Relaxed structures from a DFT study of the aqueous equilibrium [Ag(H2O)4]⁺ + CH2N5⁻ ⇌ [Ag(CH2N5)(H2O)] + 3 H2O; ligand, in any protonation state: 5-aminotetrazolate

They can include metastable forms and fragments. Learned potentials proposed many of the starting structures.

A dissolved species (1 Ag, 1 C, 4 H, 5 N and 1 O atoms, singlet), relaxed in B3LYP-D4 in a continuum of water:
12
pbc="F F F"
Ag 0.428 0.147 -1.427
N -0.64 0.993 1.833
C -0.585 -0.337 1.507
N -0.947 -1.342 2.311
N -0.796 -2.459 1.569
N -0.368 -2.166 0.383
N -0.222 -0.82 0.303
H -0.634 1.192 2.83
H -0.031 1.605 1.295
O 1.077 1.198 -3.216
H 2.038 1.146 -3.359
H 0.679 0.843 -4.028

A dissolved species (1 Ag, 1 C, 4 H, 5 N and 1 O atoms, singlet), relaxed in B3LYP-D4 in a continuum of water:
12
pbc="F F F"
Ag 1.068 1 1.561
N -1.416 -1.435 -2.592
C -1.044 -1.127 -1.302
N -0.223 -0.124 -0.971
N -0.098 -0.253 0.362
N -0.795 -1.267 0.81
N -1.409 -1.846 -0.221
H -1.375 -0.656 -3.245
H -2.281 -1.965 -2.667
O 2.267 2.275 2.848
H 3.222 2.176 2.695
H 2.084 3.222 2.721

A dissolved species (1 Ag, 1 C, 4 H, 5 N and 1 O atoms, singlet), relaxed in B3LYP-D4 in a continuum of water:
12
pbc="F F F"
Ag 0.299 0.805 1.23
N -1.519 -0.891 -1.281
C -0.158 -1.045 -1.267
N 0.67 -0.494 -0.359
N 1.911 -0.948 -0.662
N 1.819 -1.727 -1.692
N 0.538 -1.819 -2.107
H -1.966 -1.104 -2.169
H -1.872 -0.041 -0.847
O -0.127 2.133 2.898
H -0.122 3.072 2.642
H 0.527 2.06 3.614

A dissolved species (1 Ag, 1 C, 4 H, 5 N and 1 O atoms, singlet), relaxed in B3LYP-D4 in a continuum of water:
12
pbc="F F F"
Ag 0.293 0.78 1.26
N -1.47 -0.895 -1.306
C -0.11 -1.054 -1.259
N 0.697 -0.51 -0.328
N 1.944 -0.968 -0.603
N 1.874 -1.741 -1.638
N 0.603 -1.827 -2.085
H -1.895 -1.101 -2.206
H -1.83 -0.045 -0.877
O -0.141 2.08 2.948
H -0.626 2.885 2.697
H 0.662 2.395 3.397

A dissolved species (1 Ag, 1 C, 4 H, 5 N and 1 O atoms, singlet), relaxed in B3LYP-D4 in a continuum of water:
12
pbc="F F F"
Ag -0.729 -0.207 1.288
N -0.076 -0.023 -2.177
C 0.971 0.197 -1.321
N 0.894 0.126 0.022
N 2.152 0.341 0.479
N 2.929 0.528 -0.539
N 2.231 0.447 -1.693
H -1.003 0.143 -1.794
H 0.047 0.356 -3.113
O -2.454 -0.539 2.568
H -2.483 0.065 3.33
H -2.478 -1.433 2.95

A dissolved species (1 Ag, 1 C, 4 H, 5 N and 1 O atoms, singlet), relaxed in B3LYP-D4 in a continuum of water:
12
pbc="F F F"
Ag -1.191 0.018 -1.806
N -0.46 0.419 1.63
C 0.534 0.085 0.809
N 0.465 -0.111 -0.518
N 1.713 -0.431 -0.942
N 2.53 -0.442 0.037
N 1.824 -0.123 1.146
H -1.398 0.546 1.26
H -0.298 0.539 2.625
O -2.807 0.225 -3.078
H -3.181 -0.657 -3.224
H 2.269 -0.069 2.063

A dissolved species (1 Ag, 1 C, 4 H, 5 N and 1 O atoms, singlet), relaxed in B3LYP-D4 in a continuum of water:
12
pbc="F F F"
Ag -0.468 -0.634 -1.971
N 0.89 0.417 3.168
C 0.283 0.527 1.937
N -0.694 1.414 1.657
N -1.052 1.157 0.4
N -0.323 0.163 -0.044
N 0.538 -0.269 0.893
H 0.877 1.268 3.724
H 1.805 -0.029 3.154
O -0.625 -1.511 -3.953
H 0.153 -1.334 -4.508
H -1.383 -1.169 -4.457

A dissolved species (1 Ag, 1 C, 4 H, 5 N and 1 O atoms, singlet), relaxed in B3LYP-D4 in a continuum of water:
12
pbc="F F F"
Ag 1.129 -1.401 1.235
N 0.085 1.701 -0.135
C -0.568 0.595 -0.494
N -0.332 -0.661 -0.082
N -1.252 -1.459 -0.68
N -2.026 -0.77 -1.424
N -1.624 0.518 -1.329
H -0.114 2.586 -0.591
H 0.928 1.62 0.426
O 2.501 -2.177 2.572
H 3.371 -1.816 2.345
H -2.098 1.262 -1.843

A dissolved species with 12 outer waters (1 Ag, 1 C, 28 H, 5 N and 13 O atoms, singlet), relaxed in B3LYP-D4 in a continuum of water:
48
pbc="F F F"
Ag 0.572 1.066 -1.979
N 0.583 2.11 1.371
C 0.651 0.762 1.132
N 0.537 -0.187 2.068
N 0.553 -1.351 1.402
N 0.676 -1.139 0.134
N 0.741 0.19 -0.081
H 0.758 2.379 2.347
H 1.063 2.694 0.688
O 0.212 2.051 -3.853
H 0.401 1.403 -4.587
H -0.769 2.233 -3.865
O -2.803 1.056 -1.299
H -2.633 1.533 -0.444
H -3.705 0.711 -1.221
O -3.11 0.952 3.261
H -2.286 0.664 3.731
H -3.559 0.128 3.017
O -0.737 0.28 4.44
H -0.238 0.053 3.607
H -0.708 -0.556 4.964
O 0.84 0.144 -5.624
H 1.396 -0.394 -5.005
H 1.44 0.418 -6.334
O -2.428 2.439 -3.614
H -2.603 1.989 -2.746
H -2.669 3.367 -3.474
O -0.591 -2.259 5.548
H 0.144 -2.388 6.166
H -0.312 -2.721 4.718
O 0.693 2.665 4.317
H 0.225 1.829 4.543
H 1.558 2.589 4.746
O 0.769 -2.731 -2.141
H 1.181 -3.584 -1.933
H 0.735 -2.24 -1.278
O 0.069 -3.474 3.159
H 0.286 -2.79 2.474
H 0.859 -4.034 3.216
O -2.299 2.385 1.027
H -2.61 1.866 1.808
H -1.322 2.408 1.128
O 2.314 -1.282 -3.814
H 1.757 -1.812 -3.18
H 2.858 -0.702 -3.258
O 3.831 -2.894 -5.492
H 4.363 -3.48 -4.933
H 3.317 -2.344 -4.858

A dissolved species with 12 outer waters (1 Ag, 1 C, 28 H, 5 N and 13 O atoms, singlet), relaxed in B3LYP-D4 in a continuum of water:
48
pbc="F F F"
Ag 0.547 1.931 -0.45
N -2.886 0.399 -4.513
C -2.218 0.472 -3.318
N -1.367 1.459 -2.983
N -0.907 1.094 -1.786
N -1.44 -0.039 -1.408
N -2.277 -0.466 -2.355
H -3.017 1.287 -4.991
H -3.717 -0.186 -4.511
O 2.129 1.813 1.09
H 3.001 1.442 0.775
H 2.273 2.694 1.517
O -1.635 -0.235 1.441
H -0.714 -0.427 1.728
H -1.576 -0.195 0.457
O 0.776 -1.737 -0.634
H -0.004 -1.19 -0.868
H 0.473 -2.665 -0.804
O -2.861 -3.066 -1.401
H -2.748 -2.179 -1.822
H -3.02 -2.874 -0.448
O -3.185 -2.531 1.333
H -2.612 -1.738 1.47
H -2.758 -3.238 1.839
O -0.408 3.969 0.903
H -1.08 3.43 1.399
H -0.912 4.621 0.393
O -2.163 2.36 2.183
H -1.971 1.417 1.945
H -2.093 2.397 3.149
O 2.919 -0.599 -1.897
H 3.395 -1.27 -2.409
H 2.152 -1.076 -1.491
O 4.277 0.485 0.242
H 3.858 0.074 -0.553
H 4.237 -0.219 0.929
O 1.127 -0.731 1.903
H 1.069 -1.144 1.006
H 1.421 0.189 1.734
O 2.036 4.336 2.066
H 1.106 4.342 1.733
H 1.965 4.427 3.028
O -0.352 -4.152 -1.249
H -1.283 -3.808 -1.319
H -0.38 -4.809 -0.537
O 3.819 -1.489 2.187
H 4.151 -1.28 3.074
H 2.855 -1.293 2.222

A dissolved species with 12 outer waters (1 Ag, 1 C, 32 H, 5 N and 15 O atoms, singlet), relaxed in B3LYP-D4 in a continuum of water:
54
pbc="F F F"
Ag -1.08 3.053 -1.062
N -0.612 2.934 2.555
C -1.127 1.859 1.908
N -1.47 0.695 2.486
N -1.972 -0.059 1.493
N -1.948 0.581 0.374
N -1.414 1.805 0.591
H -0.168 2.76 3.462
H -0.164 3.637 1.974
O -0.883 3.958 -3.017
H 0.037 3.73 -3.328
H -1.484 3.369 -3.546
O -2.542 2.085 -4.077
H -2.27 1.32 -3.514
H -2.387 1.796 -4.989
O -1.599 0.017 -2.45
H -0.653 0.299 -2.521
H -1.824 0.123 -1.497
O 1.537 3.087 -3.777
H 2.287 3.514 -3.336
H 1.471 2.183 -3.372
O 2.144 -3.266 1.982
H 1.674 -3.098 1.139
H 1.416 -3.315 2.647
O 0.452 -0.38 4.216
H 1.232 -0.396 3.606
H -0.295 -0.056 3.651
O 1.69 -1.757 -3.929
H 0.85 -2.159 -3.603
H 1.61 -1.752 -4.895
O 0.409 -2.413 -0.122
H -0.376 -2.587 0.447
H 0.086 -2.557 -1.041
O 2.605 -0.551 2.488
H 2.563 -1.527 2.346
H 2.266 -0.192 1.639
O -0.004 -3.136 3.762
H 0.129 -2.199 4.033
H -0.693 -3.082 3.063
O -1.737 -2.778 1.606
H -1.993 -1.815 1.591
H -2.532 -3.279 1.371
O 1.087 0.641 -2.706
H 1.342 0.486 -1.766
H 1.39 -0.163 -3.193
O 0.641 2.217 5.199
H 0.657 1.263 4.944
H 1.573 2.473 5.258
O 1.426 0.121 0.003
H 0.729 0.753 0.237
H 0.98 -0.767 -0.019
O -0.639 -2.547 -2.695
H -1.27 -3.232 -2.961
H -1.147 -1.698 -2.655
